Relaxed structures: I41md TaP(103) on I41md NbP(103)

1 cell of TaP(103) on 1 of NbP(103), with [010] along [010]; the film is strained by +0.5% and +0.5% in the plane and −0.2% along its normal. The learned potential PET-MAD placed the film on the substrate, for up to three pairs of terminations. DFT then relaxed up to 6 Å on each side of the interface, with the rest of the substrate held and the rest of the film rigid, and the same atoms of each slab alone.

The slab of I41md NbP(103) alone (10 Nb and 10 P atoms), relaxed in r2SCAN+rVV10:
20
Lattice="3.3343 0 0 -1.6672 7.5827 0 0 0 24" pbc="T T F"
P 0.002 0.336 6.558
Nb 1.668 2.211 6.646
Nb 1.669 5.545 7.052
P 0.002 3.816 7.42
Nb 1.668 0.129 8.652
Nb 1.668 3.344 9.35
P 1.666 5.91 9.416
P -0.001 1.522 9.995
Nb 0 5.497 11.252
Nb 1.667 1.156 11.878
P 1.667 3.689 11.883
P 1.667 6.949 12.496
Nb 0.001 3.281 13.759
P 1.668 1.478 14.418
Nb 0.002 6.553 14.384
P 1.669 4.732 14.931
Nb -0.002 1.073 16.316
Nb -0.002 4.329 16.738
P 0.006 6.832 16.919
P 1.668 2.671 17.467

The strained slab of I41md TaP(103) alone (10 P and 10 Ta atoms), relaxed in r2SCAN+rVV10:
20
Lattice="3.3343 0 0 -1.6672 7.5827 0 0 0 24" pbc="T T F"
P 0.007 0.427 6.529
P -0.001 3.839 7.11
Ta 0.009 6.359 7.313
Ta 1.674 2.007 7.732
P 1.672 5.914 9.085
P 0.005 1.597 9.607
Ta 0.004 4.096 9.64
Ta 0.005 7.372 10.25
P 1.675 3.715 11.517
Ta 0.007 1.921 12.128
P 1.673 6.964 12.12
Ta 0.006 5.165 12.742
P 1.674 1.545 13.995
P 1.673 4.732 14.568
Ta 1.674 7.298 14.623
Ta 0.006 2.931 15.351
P 0.007 6.809 16.552
Ta 1.673 5.075 16.924
Ta 0.006 0.858 17.278
P 1.676 2.708 17.459
